Relaxed structures: Fd-3m NdMg2(100) on P-6m2 WC(10-10)

2 cells of NdMg2(100) on 9 of WC(10-10), with [010] along [0001]; the film is strained by +0.7% and −1.8% in the plane and +0.4% along its normal. The learned potential PET-MAD placed the film on the substrate, for up to three pairs of terminations. DFT then relaxed up to 6 Å on each side of the interface, with the rest of the substrate held and the rest of the film rigid, and the same atoms of each slab alone.

The interface (45 C, 24 Mg, 12 Nd and 45 W atoms), relaxed in r2SCAN+rVV10:
126
Lattice="8.4986 0 0 0 8.7147 0 0 0 38.4" pbc="T T F"
W 2.83 0 7.241
W 5.663 0 7.241
W 8.496 0 7.241
W 2.83 2.904 7.241
W 5.663 2.904 7.241
W 8.496 2.904 7.241
W 2.83 5.809 7.241
W 5.663 5.809 7.241
W 8.496 5.809 7.241
C 1.413 1.452 7.967
C 4.246 1.452 7.967
C 7.079 1.452 7.967
C 1.413 4.357 7.967
C 4.246 4.357 7.967
C 7.079 4.357 7.967
C 1.413 7.262 7.967
C 4.246 7.262 7.967
C 7.079 7.262 7.967
W 2.831 1.452 9.672
W 5.664 1.452 9.672
W 8.497 1.452 9.672
W 2.831 4.357 9.672
W 5.664 4.357 9.672
W 8.497 4.357 9.672
W 2.831 7.262 9.672
W 5.664 7.262 9.672
W 8.497 7.262 9.672
C 1.411 0 10.528
C 4.244 0 10.528
C 7.077 0 10.528
C 1.411 2.905 10.528
C 4.244 2.905 10.528
C 7.077 2.905 10.528
C 1.411 5.81 10.528
C 4.244 5.81 10.528
C 7.077 5.81 10.528
W 0 0 12.202
W 2.833 0 12.202
W 5.666 0 12.202
W 0 2.905 12.202
W 2.833 2.905 12.202
W 5.666 2.905 12.202
W 0 5.81 12.202
W 2.833 5.81 12.202
W 5.666 5.81 12.202
C 1.416 1.452 13.041
C 4.249 1.452 13.041
C 7.082 1.452 13.041
C 1.416 4.357 13.041
C 4.249 4.357 13.041
C 7.082 4.357 13.041
C 1.416 7.262 13.041
C 4.249 7.262 13.041
C 7.082 7.262 13.041
W 8.495 1.444 14.711
W 2.836 1.461 14.711
W 5.666 1.452 14.729
W 0.002 4.366 14.711
W 2.834 4.357 14.729
W 5.662 4.352 14.722
W 2.831 7.254 14.711
W 5.669 7.267 14.722
W 8.497 7.263 14.729
C 1.399 0 15.533
C 4.263 -0.001 15.534
C 1.433 2.905 15.533
C 7.069 2.905 15.534
C 7.084 0 15.589
C 4.247 2.905 15.589
C 1.416 5.81 15.582
C 4.237 5.808 15.556
C 7.094 5.811 15.556
W 2.823 0.012 17.129
W 0.01 2.892 17.129
W 5.665 5.81 17.184
W 0.011 0.009 17.283
W 2.823 2.895 17.283
W 5.681 2.916 17.272
W 2.841 5.834 17.275
W 8.49 5.785 17.275
W 5.651 8.703 17.272
C 1.416 1.452 17.928
C 4.238 1.42 18.048
C 7.092 1.484 18.048
C 1.387 4.341 18.033
C 7.062 4.372 17.982
C 4.269 7.247 17.981
C 1.445 7.278 18.033
C 4.26 4.374 18.126
C 7.071 7.245 18.126
Nd 8.27 3.126 19.836
Nd 3.057 8.491 19.836
Mg 6.75 0.287 19.967
Mg 4.586 2.608 19.968
Mg 2.551 4.694 19.954
Mg 0.284 6.914 19.954
Nd 5.665 5.808 20.104
Nd 1.416 1.45 21.784
Mg 4.674 0.371 22.529
Mg 6.652 2.517 22.527
Mg 0.352 4.788 22.514
Mg 2.479 6.813 22.509
Nd 3.58 3.678 23.309
Nd 7.749 7.923 23.294
Mg 2.477 0.353 24.659
Mg 0.352 2.532 24.659
Mg 6.726 4.71 24.659
Mg 4.601 6.889 24.659
Nd 5.664 1.442 25.745
Nd 1.414 5.8 25.745
Mg 0.358 0.348 26.853
Mg 2.47 2.529 26.856
Mg 4.608 4.706 26.853
Mg 6.72 6.887 26.856
Nd 7.784 3.624 28.046
Nd 3.535 7.982 28.046
Mg 6.739 0.345 29.031
Mg 4.583 2.534 29.035
Mg 2.49 4.702 29.031
Mg 0.333 6.891 29.035
Nd 1.414 1.428 30.106
Nd 5.663 5.785 30.106
Mg 4.614 0.332 31.13
Mg 6.718 2.537 31.131
Mg 0.364 4.689 31.13
Mg 2.469 6.894 31.131

The strained slab of Fd-3m NdMg2(100) alone (24 Mg and 12 Nd atoms), relaxed in r2SCAN+rVV10:
36
Lattice="8.4986 0 0 0 8.7147 0 0 0 25.6" pbc="T T F"
Nd 7.747 3.587 7.086
Nd 3.516 7.921 7.085
Mg 6.733 0.296 7.763
Mg 4.528 2.501 7.759
Mg 2.478 4.647 7.757
Mg 0.283 6.864 7.756
Nd 5.631 5.756 8.844
Nd 1.381 1.399 8.861
Mg 4.574 0.306 10.001
Mg 6.684 2.491 10.001
Mg 0.322 4.668 10
Mg 2.437 6.844 9.999
Nd 3.504 3.579 11.198
Nd 7.751 7.931 11.198
Mg 2.441 0.309 12.15
Mg 0.317 2.487 12.15
Mg 6.691 4.666 12.15
Mg 4.566 6.845 12.15
Nd 5.628 1.398 13.236
Nd 1.379 5.755 13.236
Mg 0.323 0.304 14.344
Mg 2.435 2.485 14.348
Mg 4.573 4.662 14.344
Mg 6.684 6.843 14.348
Nd 7.749 3.58 15.537
Nd 3.499 7.938 15.537
Mg 6.704 0.301 16.522
Mg 4.547 2.489 16.526
Mg 2.455 4.658 16.522
Mg 0.298 6.847 16.526
Nd 1.379 1.384 17.597
Nd 5.628 5.741 17.597
Mg 4.578 0.288 18.622
Mg 6.683 2.493 18.622
Mg 0.329 4.645 18.622
Mg 2.434 6.85 18.622

The interface (45 C, 24 Mg, 12 Nd and 45 W atoms), relaxed in r2SCAN+rVV10:
126
Lattice="8.4986 0 0 0 8.7147 0 0 0 38.4" pbc="T T F"
W 2.83 0 7.074
W 5.663 0 7.074
W 8.496 0 7.074
W 2.83 2.904 7.074
W 5.663 2.904 7.074
W 8.496 2.904 7.074
W 2.83 5.809 7.074
W 5.663 5.809 7.074
W 8.496 5.809 7.074
C 1.413 1.452 7.8
C 4.246 1.452 7.8
C 7.079 1.452 7.8
C 1.413 4.357 7.8
C 4.246 4.357 7.8
C 7.079 4.357 7.8
C 1.413 7.262 7.8
C 4.246 7.262 7.8
C 7.079 7.262 7.8
W 2.831 1.452 9.505
W 5.664 1.452 9.505
W 8.497 1.452 9.505
W 2.831 4.357 9.505
W 5.664 4.357 9.505
W 8.497 4.357 9.505
W 2.831 7.262 9.505
W 5.664 7.262 9.505
W 8.497 7.262 9.505
C 1.411 0 10.361
C 4.244 0 10.361
C 7.077 0 10.361
C 1.411 2.905 10.361
C 4.244 2.905 10.361
C 7.077 2.905 10.361
C 1.411 5.81 10.361
C 4.244 5.81 10.361
C 7.077 5.81 10.361
W 0 0 12.035
W 2.833 0 12.035
W 5.666 0 12.035
W 0 2.905 12.035
W 2.833 2.905 12.035
W 5.666 2.905 12.035
W 0 5.81 12.035
W 2.833 5.81 12.035
W 5.666 5.81 12.035
C 1.416 1.452 12.873
C 4.249 1.452 12.873
C 7.082 1.452 12.873
C 1.416 4.357 12.873
C 4.249 4.357 12.873
C 7.082 4.357 12.873
C 1.416 7.262 12.873
C 4.249 7.262 12.873
C 7.082 7.262 12.873
W 0 1.446 14.546
W 0.002 4.36 14.542
W 5.663 4.354 14.542
W 5.666 7.269 14.546
W 2.834 1.451 14.561
W 5.662 1.453 14.556
W 2.833 4.357 14.552
W 0.004 7.261 14.556
W 2.832 7.263 14.561
C 4.243 0.003 15.405
C 7.082 0 15.402
C 1.424 2.903 15.367
C 4.252 2.909 15.402
C 7.072 2.899 15.362
C 1.413 5.806 15.401
C 4.242 5.811 15.367
C 7.093 5.815 15.362
C 1.423 8.711 15.405
W 8.487 2.92 17.006
W 5.677 5.793 17.005
W 0.011 0.023 17.082
W 2.833 0 17.112
W 2.817 2.898 17.069
W 5.676 2.906 17.089
W 2.849 5.816 17.069
W 8.488 5.808 17.088
W 5.655 8.69 17.081
C 7.082 4.357 17.662
C 1.42 1.456 17.758
C 4.246 7.258 17.758
C 4.277 1.481 17.872
C 7.151 1.475 17.86
C 1.394 4.294 17.855
C 4.271 4.42 17.858
C 1.389 7.233 17.87
C 7.013 7.238 17.859
Mg 5.922 1.081 19.651
Mg 3.901 3.215 19.671
Mg 1.768 5.486 19.672
Mg 8.245 7.623 19.651
Nd 5.128 6.394 19.948
Nd 0.539 2.308 19.951
Mg 3.877 1.109 21.838
Mg 6.005 3.238 21.843
Mg 8.159 5.462 21.842
Mg 1.79 7.589 21.839
Nd 2.832 4.35 22.817
Nd 7.082 8.707 22.812
Mg 1.746 1.086 23.938
Mg 3.92 7.613 23.941
Mg 8.143 3.265 23.961
Mg 6.021 5.434 23.96
Nd 4.959 2.17 25.093
Nd 0.71 6.527 25.093
Mg 8.146 1.08 26.18
Mg 1.772 3.259 26.18
Mg 3.896 5.438 26.18
Mg 6.021 7.616 26.18
Nd 7.08 4.351 27.267
Nd 2.83 8.708 27.267
Mg 6.021 1.08 28.37
Mg 3.892 3.263 28.367
Mg 1.772 5.437 28.37
Mg 8.142 7.62 28.367
Nd 0.709 2.168 29.515
Nd 4.958 6.526 29.515
Mg 3.866 1.08 30.589
Mg 6.042 3.257 30.589
Mg 8.116 5.438 30.589
Mg 1.793 7.614 30.589
Nd 2.833 4.353 31.371
Nd 7.083 8.71 31.371

The strained slab of Fd-3m NdMg2(100) alone (24 Mg and 12 Nd atoms), relaxed in r2SCAN+rVV10:
36
Lattice="8.4986 0 0 0 8.7147 0 0 0 25.6" pbc="T T F"
Mg 6.03 1.042 6.999
Mg 3.88 3.298 6.999
Mg 1.78 5.399 6.999
Mg 8.13 7.656 6.999
Nd 0.706 2.17 8.082
Nd 4.956 6.527 8.082
Mg 3.87 1.063 9.067
Mg 6.041 3.277 9.068
Mg 8.12 5.42 9.067
Mg 1.791 7.634 9.068
Nd 2.831 4.349 10.023
Nd 7.081 8.706 10.023
Mg 1.762 1.083 11.248
Mg 8.153 3.258 11.249
Mg 6.011 5.441 11.248
Mg 3.903 7.616 11.249
Nd 4.959 2.171 12.352
Nd 0.71 6.528 12.352
Mg 8.146 1.081 13.438
Mg 1.772 3.26 13.438
Mg 3.897 5.439 13.438
Mg 6.022 7.617 13.438
Nd 7.08 4.352 14.525
Nd 2.831 8.709 14.525
Mg 6.021 1.081 15.628
Mg 3.893 3.264 15.626
Mg 1.772 5.438 15.628
Mg 8.142 7.621 15.626
Nd 0.71 2.169 16.773
Nd 4.959 6.527 16.773
Mg 3.867 1.081 17.847
Mg 6.042 3.258 17.847
Mg 8.116 5.439 17.847
Mg 1.793 7.615 17.847
Nd 2.834 4.354 18.629
Nd 7.083 8.711 18.629

The interface (45 C, 24 Mg, 12 Nd and 45 W atoms), relaxed in r2SCAN+rVV10:
126
Lattice="8.4986 0 0 0 8.7147 0 0 0 38.4" pbc="T T F"
W 2.83 0 6.538
W 5.663 0 6.538
W 8.496 0 6.538
W 2.83 2.904 6.538
W 5.663 2.904 6.538
W 8.496 2.904 6.538
W 2.83 5.809 6.538
W 5.663 5.809 6.538
W 8.496 5.809 6.538
C 1.413 1.452 7.264
C 4.246 1.452 7.264
C 7.079 1.452 7.264
C 1.413 4.357 7.264
C 4.246 4.357 7.264
C 7.079 4.357 7.264
C 1.413 7.262 7.264
C 4.246 7.262 7.264
C 7.079 7.262 7.264
W 2.831 1.452 8.969
W 5.664 1.452 8.969
W 8.497 1.452 8.969
W 2.831 4.357 8.969
W 5.664 4.357 8.969
W 8.497 4.357 8.969
W 2.831 7.262 8.969
W 5.664 7.262 8.969
W 8.497 7.262 8.969
C 1.411 0 9.825
C 4.244 0 9.825
C 7.077 0 9.825
C 1.411 2.905 9.825
C 4.244 2.905 9.825
C 7.077 2.905 9.825
C 1.411 5.81 9.825
C 4.244 5.81 9.825
C 7.077 5.81 9.825
W 0 0 11.499
W 2.833 0 11.499
W 5.666 0 11.499
W 0 2.905 11.499
W 2.833 2.905 11.499
W 5.666 2.905 11.499
W 0 5.81 11.499
W 2.833 5.81 11.499
W 5.666 5.81 11.499
C 1.416 1.452 12.337
C 4.249 1.452 12.337
C 7.082 1.452 12.337
C 1.416 4.357 12.337
C 4.249 4.357 12.337
C 7.082 4.357 12.337
C 1.416 7.262 12.337
C 4.249 7.262 12.337
C 7.082 7.262 12.337
W 0.001 1.448 14.018
W 5.667 1.447 14.004
W 2.829 1.453 14.008
W 0.003 4.36 14.022
W 2.829 4.358 14.026
W 5.665 4.362 14.009
W 0.001 7.26 14.031
W 2.831 7.253 14.019
W 5.668 7.262 14.019
C 4.24 2.906 14.826
C 7.089 2.906 14.823
C 1.403 8.711 14.849
C 4.256 8.709 14.825
C 1.419 2.899 14.857
C 1.416 5.806 14.884
C 4.242 5.811 14.868
C 7.089 5.807 14.857
C 7.084 8.714 14.857
W 2.843 0.011 16.466
W 5.665 0.006 16.547
W 5.657 2.887 16.481
W 8.48 2.901 16.512
W 5.667 5.785 16.529
W 2.849 2.904 16.552
W 0.001 5.802 16.575
W 2.83 5.808 16.595
W 8.496 8.709 16.58
C 4.242 1.445 17.16
C 7.072 1.49 17.215
C 7.084 4.348 17.215
C 1.448 1.402 17.331
C 1.409 4.319 17.276
C 4.311 4.338 17.258
C 1.426 7.271 17.282
C 4.201 7.295 17.319
C 7.049 7.255 17.253
Mg 5.59 7.13 19.033
Mg 1.186 2.777 19.056
Nd 6.224 3.747 19.416
Nd 2.379 8.251 19.396
Mg 5.563 0.588 21.093
Mg 3.329 2.756 21.138
Mg 1.322 4.956 21.064
Mg 7.677 7.165 21.103
Nd 0.224 1.74 22.246
Nd 4.557 6.09 22.236
Mg 3.429 0.604 23.241
Mg 5.544 2.796 23.214
Mg 7.679 4.958 23.204
Mg 1.335 7.166 23.164
Nd 2.39 3.892 24.327
Nd 6.63 8.258 24.332
Mg 1.302 0.623 25.403
Mg 7.676 2.802 25.403
Mg 5.552 4.981 25.403
Mg 3.427 7.159 25.403
Nd 4.492 1.713 26.469
Nd 0.243 6.071 26.469
Mg 7.673 0.61 27.596
Mg 1.298 2.79 27.596
Mg 3.424 4.967 27.596
Mg 5.548 7.147 27.596
Nd 6.621 3.911 28.724
Nd 2.372 8.268 28.724
Mg 5.524 0.604 29.787
Mg 3.425 2.794 29.83
Mg 1.275 4.962 29.787
Mg 7.674 7.151 29.83
Nd 0.187 1.687 30.747
Nd 4.436 6.044 30.747
Mg 3.206 0.409 31.759
Mg 7.455 4.767 31.759

The strained slab of Fd-3m NdMg2(100) alone (24 Mg and 12 Nd atoms), relaxed in r2SCAN+rVV10:
36
Lattice="8.4986 0 0 0 8.7147 0 0 0 25.92" pbc="T T F"
Mg 0.919 2.42 6.659
Mg 5.155 6.766 6.662
Nd 6.566 3.867 7.77
Nd 2.311 8.23 7.771
Mg 5.556 0.589 8.496
Mg 3.392 2.772 8.545
Mg 1.31 4.95 8.498
Mg 7.638 7.126 8.543
Nd 0.219 1.68 9.683
Nd 4.468 6.037 9.686
Mg 3.417 0.592 10.796
Mg 5.516 2.745 10.787
Mg 7.668 4.948 10.796
Mg 1.265 7.104 10.787
Nd 2.342 3.851 11.968
Nd 6.591 8.209 11.968
Mg 1.275 0.577 12.962
Mg 7.649 2.755 12.962
Mg 5.524 4.934 12.962
Mg 3.4 7.113 12.962
Nd 4.465 1.667 14.028
Nd 0.216 6.024 14.028
Mg 7.645 0.563 15.155
Mg 1.271 2.744 15.156
Mg 3.396 4.921 15.155
Mg 5.52 7.101 15.156
Nd 6.594 3.864 16.283
Nd 2.345 8.222 16.283
Mg 5.497 0.558 17.347
Mg 1.248 4.915 17.347
Mg 3.398 2.747 17.39
Mg 7.647 7.105 17.39
Nd 0.16 1.64 18.307
Nd 4.409 5.998 18.307
Mg 3.178 0.363 19.319
Mg 7.428 4.72 19.319
